Relaxed structures: I4/mcm W5Si3(100) on P2/c ScTaO4(010)

1 cell of W5Si3(100) on 2 of ScTaO4(010), with [001] along [001]; the film is strained by +4.1% and −0.3% in the plane and −1.1% along its normal. The learned potential PET-MAD placed the film on the substrate, for up to three pairs of terminations. DFT then relaxed up to 6 Å on each side of the interface, with the rest of the substrate held and the rest of the film rigid, and the same atoms of each slab alone.

The interface (64 O, 16 Sc, 18 Si, 16 Ta and 30 W atoms), relaxed in r2SCAN+rVV10:
144
Lattice="0.1299 5.1068 0 -9.6067 0 0 0 0 50.4" pbc="T T F"
O -6.046 0.28 6.586
O -1.242 0.28 6.586
O -8.315 2.287 6.585
O -3.511 2.287 6.585
Sc -4.713 3.837 7.195
Sc 0.09 3.837 7.195
Ta -7.182 1.281 7.673
Ta -2.379 1.281 7.673
O -6.064 2.829 8.206
O -1.26 2.829 8.206
O -8.166 4.843 8.21
O -3.363 4.843 8.21
O -6.137 0.292 9.359
O -1.334 0.292 9.359
O -8.217 2.269 9.357
O -3.414 2.269 9.357
Ta -7.108 3.831 9.818
Ta -2.304 3.831 9.818
Sc -4.771 1.276 10.577
Sc 0.033 1.276 10.577
O -5.864 3.024 10.974
O -1.061 3.024 10.974
O -8.354 4.637 10.975
O -3.55 4.637 10.975
O -5.926 0.482 12.251
O -1.123 0.482 12.251
O -8.419 2.072 12.251
O -3.616 2.072 12.251
Sc -4.706 3.83 12.607
Sc 0.097 3.83 12.607
Ta -7.173 1.277 13.431
Ta -2.369 1.277 13.431
O -6.084 2.881 13.84
O -1.281 2.881 13.84
O -8.131 4.779 13.84
O -3.328 4.779 13.84
O -6.149 0.328 15.037
O -1.346 0.328 15.037
O -8.196 2.226 15.037
O -3.393 2.226 15.037
Ta -7.108 3.83 15.446
Ta -2.304 3.83 15.446
Sc -4.771 1.277 16.27
Sc 0.033 1.277 16.27
O -5.861 3.035 16.626
O -1.058 3.035 16.626
O -8.354 4.625 16.626
O -3.551 4.625 16.626
O -5.926 0.482 17.927
O -1.123 0.482 17.927
O -8.419 2.072 17.927
O -3.616 2.072 17.927
Sc -4.706 3.83 18.282
Sc 0.097 3.83 18.282
Ta -7.173 1.277 19.107
Ta -2.369 1.277 19.107
O -6.084 2.881 19.515
O -1.281 2.881 19.515
O -8.131 4.779 19.515
O -3.328 4.779 19.515
O -6.149 0.328 20.712
O -1.346 0.328 20.712
O -8.196 2.226 20.712
O -3.393 2.226 20.712
Ta -7.108 3.83 21.121
Ta -2.304 3.83 21.121
Sc -4.771 1.277 21.945
Sc 0.033 1.277 21.945
O -5.861 3.035 22.301
O -1.058 3.035 22.301
O -8.354 4.625 22.301
O -3.551 4.625 22.301
O -5.922 0.481 23.584
O -1.128 0.468 23.596
O -8.423 2.07 23.585
O -3.61 2.087 23.596
Sc -4.703 3.831 23.968
Sc 0.096 3.83 23.965
Ta -7.173 1.274 24.741
Ta -2.368 1.279 24.768
O -1.236 2.841 25.215
O -6.098 2.873 25.161
O -8.114 4.779 25.162
O -3.375 4.829 25.224
O -6.131 0.273 26.352
O -1.343 0.313 26.375
O -3.386 2.246 26.375
O -8.211 2.272 26.357
Ta -7.104 3.825 26.811
Ta -2.298 3.831 26.873
Sc -4.662 1.1 27.427
Sc -0.066 1.445 27.444
O -5.775 2.768 27.759
O -8.427 4.884 27.764
O -1.18 2.961 28.047
O -3.414 4.702 28.049
W -6.434 2.562 29.627
W -7.758 5.096 29.627
Si -5.492 0.085 30.367
Si -8.827 2.465 30.368
W -4.564 2.573 31.387
W -0.019 5.088 31.386
Si -2.356 1.278 31.735
Si -2.292 3.831 31.74
W -7.159 1.277 32.092
W -7.095 3.831 32.086
W -0.204 2.579 32.69
W -4.38 5.084 32.69
Si -8.824 0.035 33.649
Si -5.494 2.52 33.65
W -1.723 0 34.086
W -2.988 2.557 34.087
W -7.863 2.558 34.633
W -6.326 5.104 34.634
Si -3.992 0.008 35.159
Si -0.719 2.542 35.159
W -9.334 0 36.043
W -4.985 2.557 36.046
Si -7.161 1.276 36.755
W -2.358 1.277 36.755
Si -7.097 3.829 36.752
W -2.287 3.832 36.753
W -5.053 0 37.461
W -9.269 2.554 37.466
Si -3.926 2.563 38.341
Si -0.655 5.099 38.342
W -7.936 0 38.859
W -6.382 2.554 38.856
W -2.92 5.101 39.448
W -1.662 2.559 39.451
Si -8.755 2.562 39.855
Si -5.431 5.091 39.85
W -0.265 0.007 40.787
W -4.446 2.549 40.79
W -7.153 1.277 41.427
W -7.091 3.828 41.436
Si -2.356 1.274 41.774
Si -2.288 3.829 41.771
W -0.107 2.552 42.129
W -4.47 5.099 42.122
Si -8.992 0.01 43.148
Si -5.331 2.525 43.15
W -7.747 2.569 43.777
W -6.446 5.105 43.773

The strained slab of I4/mcm W5Si3(100) alone (18 Si and 30 W atoms), relaxed in r2SCAN+rVV10:
48
Lattice="0.1299 5.1068 0 -9.6067 0 0 0 0 28" pbc="T T F"
W -7.907 0.035 7.018
W -6.394 2.539 7.019
Si -8.847 2.64 7.497
Si -5.326 5.033 7.499
W -4.496 2.585 8.657
W -0.069 5.09 8.655
Si -2.348 1.284 8.987
Si -2.283 3.837 9.001
W -7.151 1.283 9.247
W -7.088 3.836 9.306
W -4.535 0.006 9.946
W -0.161 2.561 9.945
Si -8.803 0.052 10.888
Si -5.5 2.517 10.889
W -1.729 0.01 11.337
W -2.968 2.557 11.338
W -6.443 0.008 11.883
W -7.861 2.557 11.883
Si -3.987 0.016 12.406
Si -0.709 2.543 12.406
W -9.327 0.005 13.288
W -4.978 2.562 13.291
Si -7.153 1.281 14
W -2.35 1.282 14.001
Si -7.089 3.834 13.998
W -2.279 3.837 13.999
W -5.045 0.005 14.706
W -9.262 2.558 14.711
Si -3.919 2.568 15.586
Si -0.647 5.104 15.588
W -7.929 0.005 16.104
W -6.375 2.558 16.101
W -1.655 2.564 16.696
W -2.912 5.106 16.694
Si -8.748 2.567 17.1
Si -5.423 5.096 17.095
W -0.257 0.012 18.032
W -4.439 2.554 18.035
W -7.146 1.282 18.672
W -7.083 3.833 18.681
Si -2.348 1.278 19.019
Si -2.28 3.834 19.016
W -0.1 2.557 19.374
W -4.463 5.104 19.367
Si -8.985 0.015 20.393
Si -5.323 2.529 20.395
W -6.568 0.003 21.018
W -7.739 2.574 21.023
